Relaxed structures from a DFT study of these cases:
- (cyclopentadienyl)tris(dimethylamido)hafnium adsorbed on bare C54-TiSi2(001)
- the reaction HfCp(NMe2)3 → Hf(C5H5)(NMe2)2* + NMe2* (HfCp(NMe2)3 = (cyclopentadienyl)tris(dimethylamido)hafnium) on bare C54-TiSi2(001)
- the reaction HfCp(NMe2)3 → Hf(NMe2)3* + C5H5* (HfCp(NMe2)3 = (cyclopentadienyl)tris(dimethylamido)hafnium) on bare C54-TiSi2(001)

They can include metastable forms and reference structures, such as a clean host or a free molecule. Learned potentials proposed many of the starting structures, and made any amorphous part.

A slab (C11H23HfN3Si64Ti32), relaxed in r2SCAN+rVV10 with the first 48 atoms held:
134
Lattice="12.5473 0 0 -1.763 12.492 0 0 0 27.5" pbc="T T F"
Si 4.962 0.254 6
Ti 2.242 0.781 6
Si 12.07 1.307 6
Si 9.447 1.816 6
Ti 6.727 2.342 6
Si 4.008 2.869 6
Si 1.384 3.377 6
Ti 11.212 3.904 6
Si 8.493 4.43 6
Si 5.869 4.939 6
Ti 3.15 5.465 6
Si 0.43 5.992 6
Si 10.354 6.5 6
Ti 7.634 7.027 6
Si 4.915 7.553 6
Si 2.292 8.062 6
Ti -0.428 8.588 6
Si 9.4 9.115 6
Si 6.776 9.623 6
Ti 4.057 10.15 6
Si 1.338 10.676 6
Si -1.286 11.184 6
Ti 8.542 11.711 6
Si 5.822 12.238 6
Ti 0 0 8.127
Si 9.828 0.527 8.127
Si 7.204 1.035 8.127
Ti 4.485 1.562 8.127
Si 1.765 2.088 8.127
Si 11.689 2.596 8.127
Ti 8.97 3.123 8.127
Si 6.25 3.65 8.127
Si 3.627 4.158 8.127
Ti 0.907 4.684 8.127
Si 10.735 5.211 8.127
Si 8.112 5.719 8.127
Ti 5.392 6.246 8.127
Si 2.673 6.773 8.127
Si 0.049 7.281 8.127
Ti 9.877 7.808 8.127
Si 7.158 8.334 8.127
Si 4.534 8.842 8.127
Ti 1.814 9.369 8.127
Si -0.905 9.896 8.127
Si 9.019 10.404 8.127
Ti 6.299 10.93 8.127
Si 3.58 11.457 8.127
Si 0.956 11.965 8.127
Ti 6.275 0.018 10.227
Si 0.91 1.079 10.228
Si 8.041 2.067 10.244
Ti 2.71 3.113 10.225
Si 9.897 4.151 10.248
Si 8.952 6.761 10.235
Si 2.712 10.483 10.218
Si 7.25 11.975 10.241
Si 3.538 0.564 10.306
Ti 10.761 1.555 10.3
Si 5.438 2.551 10.271
Si -0.03 3.68 10.278
Ti 7.17 4.681 10.33
Si 4.466 5.179 10.264
Si 1.844 5.697 10.304
Ti 11.654 6.249 10.285
Si 6.319 7.266 10.267
Si 0.911 8.319 10.325
Ti 8.072 9.375 10.333
Si 5.365 9.963 10.265
Ti 0.028 10.937 10.316
Si 9.883 11.426 10.309
Ti 3.639 7.783 10.389
Si 10.812 8.821 10.362
Si 3.05 9.343 12.248
Ti 9.367 5.43 12.34
Si 8.538 7.84 12.336
Ti 5.781 8.635 12.304
Si 7.416 10.809 12.345
Si -0.514 12.446 12.279
Si 11.231 0.142 12.397
Ti 8.549 0.794 12.391
Si 5.808 1.217 12.416
Ti 0.429 2.375 12.395
Si 10.271 2.99 12.368
Si 7.719 3.22 12.351
Ti 5.013 3.85 12.365
Si 2.324 4.348 12.364
Si -0.368 4.927 12.382
Si 0.517 9.483 12.445
Si 4.906 11.286 12.437
Ti 2.232 11.735 12.436
Si 3.142 1.919 12.458
Si 6.548 6.144 12.452
Ti 1.432 6.99 12.51
Si 11.236 7.489 12.523
Si 4.06 6.271 12.577
Ti 10.422 10.13 12.589
H 0.87 11.539 14.099
N 3.35 6.74 14.227
H 4.186 8.702 14.244
H 2.591 11.149 14.612
H 2.739 4.791 14.819
N 10.384 10.107 14.762
C 4.007 7.852 14.92
Hf -0.416 8.689 14.857
H 8.78 8.713 14.911
H 8.29 10.418 14.932
C 1.528 11.263 14.946
H 10.388 5.966 15.099
H -0.95 11.832 15.09
H 0.5 5.652 15.181
C 3.277 5.652 15.214
C 9.058 9.707 15.264
H 9.871 12.082 15.343
H 4.966 7.533 15.355
H 4.285 5.321 15.507
C 10.693 11.365 15.472
N 1.029 10.082 15.617
H 1.525 12.145 15.603
C 11.072 6.529 15.716
H 3.369 8.245 15.718
C -0.067 6.366 15.757
H 2.766 5.995 16.116
H 9.046 9.709 16.362
H 10.825 11.18 16.547
C 0.436 7.258 16.728
C 10.717 7.51 16.662
H 9.716 7.829 16.89
C 1.637 10.148 16.945
H 2.733 10.232 16.874
H 1.474 7.369 16.994
C -0.653 7.978 17.282
H 1.294 11.04 17.491
H 1.415 9.285 17.559
H -0.604 8.734 18.05

A slab (C11H23HfN3Si64Ti32), relaxed in r2SCAN+rVV10 with the first 48 atoms held:
134
Lattice="12.5473 0 0 -1.763 12.492 0 0 0 27.5" pbc="T T F"
Si 4.962 0.254 6
Ti 2.242 0.781 6
Si 12.07 1.307 6
Si 9.447 1.816 6
Ti 6.727 2.342 6
Si 4.008 2.869 6
Si 1.384 3.377 6
Ti 11.212 3.904 6
Si 8.493 4.43 6
Si 5.869 4.939 6
Ti 3.15 5.465 6
Si 0.43 5.992 6
Si 10.354 6.5 6
Ti 7.634 7.027 6
Si 4.915 7.553 6
Si 2.292 8.062 6
Ti -0.428 8.588 6
Si 9.4 9.115 6
Si 6.776 9.623 6
Ti 4.057 10.15 6
Si 1.338 10.676 6
Si -1.286 11.184 6
Ti 8.542 11.711 6
Si 5.822 12.238 6
Ti 0 0 8.127
Si 9.828 0.527 8.127
Si 7.204 1.035 8.127
Ti 4.485 1.562 8.127
Si 1.765 2.088 8.127
Si 11.689 2.596 8.127
Ti 8.97 3.123 8.127
Si 6.25 3.65 8.127
Si 3.627 4.158 8.127
Ti 0.907 4.684 8.127
Si 10.735 5.211 8.127
Si 8.112 5.719 8.127
Ti 5.392 6.246 8.127
Si 2.673 6.773 8.127
Si 0.049 7.281 8.127
Ti 9.877 7.808 8.127
Si 7.158 8.334 8.127
Si 4.534 8.842 8.127
Ti 1.815 9.369 8.127
Si -0.905 9.896 8.127
Si 9.019 10.404 8.127
Ti 6.299 10.931 8.127
Si 3.58 11.457 8.127
Si 0.956 11.965 8.127
Si 9.891 4.188 10.242
Ti 11.652 6.251 10.234
Si 6.313 7.304 10.241
Si 0.89 8.324 10.246
Ti 8.094 9.346 10.235
Si 5.344 9.889 10.241
Si 9.889 11.388 10.233
Si 3.568 0.522 10.326
Si 8.054 2.091 10.251
Si 5.407 2.631 10.274
Ti 2.692 3.143 10.272
Si -0.017 3.684 10.335
Ti 7.195 4.691 10.311
Si 4.469 5.203 10.299
Si 1.839 5.726 10.25
Si 8.929 6.808 10.28
Ti 3.601 7.817 10.291
Si 10.823 8.794 10.281
Si 2.731 10.436 10.303
Ti 0.014 10.937 10.315
Si 7.232 11.892 10.274
Ti 4.535 12.49 10.312
Si 0.909 1.053 10.364
Ti 10.748 1.551 10.355
Ti 8.582 0.748 12.319
Si 5.788 1.464 12.346
Si 10.268 3.089 12.345
Si 2.147 4.525 12.318
Si 6.677 6.162 12.329
Si 0.515 9.472 12.322
Si 5.175 11.075 12.33
Si 9.422 12.429 12.326
Si 3.171 1.839 12.387
Si 7.748 3.216 12.383
Ti 9.363 5.499 12.387
Si 4.073 6.413 12.389
Ti 1.397 7.037 12.39
Si 11.221 7.469 12.439
Si 8.498 8.12 12.422
Ti 5.79 8.576 12.391
Si 3.099 9.213 12.378
Ti 10.347 10.065 12.387
Ti 4.981 3.917 12.523
Si -0.471 5.115 12.456
Si 7.67 10.516 12.486
Si -0.528 12.29 12.499
Ti 0.466 2.41 12.61
Ti 2.22 11.742 12.597
H 5.754 4.727 14.639
Hf 2.269 0.897 14.734
N 0.388 2.361 14.743
H 10.551 10.946 14.739
N 2.232 11.731 14.733
H 11.555 0.734 14.765
H 5.829 0.314 14.879
H 3.127 4.761 14.913
C 5.151 3.894 15.003
H 0.782 10.188 14.991
H 4.227 11.036 14.963
H 10.839 2.323 15.093
H 1.255 4.261 15.142
C 3.761 3.932 15.182
H 2.461 9.669 15.193
C 3.602 11.894 15.25
C 11.726 1.692 15.254
H -0.5 4.22 15.259
C 1.753 10.49 15.375
C 0.417 3.648 15.453
C 5.658 2.768 15.713
H 6.697 2.471 15.753
C 10.923 11.06 15.767
N -0.638 12.098 15.81
C 3.382 2.805 15.979
H -1.228 10.089 16.103
H 11.809 1.508 16.335
C 4.597 2.139 16.341
H 3.602 11.932 16.348
H 10.046 11.289 16.391
H 0.474 3.492 16.541
H 1.675 10.622 16.462
H 2.492 2.824 16.601
H 4.672 1.292 17.006
H 2.342 0.652 17.195
C -0.252 12.414 17.171
H 0.117 11.534 17.718
H 0.693 0.367 17.757
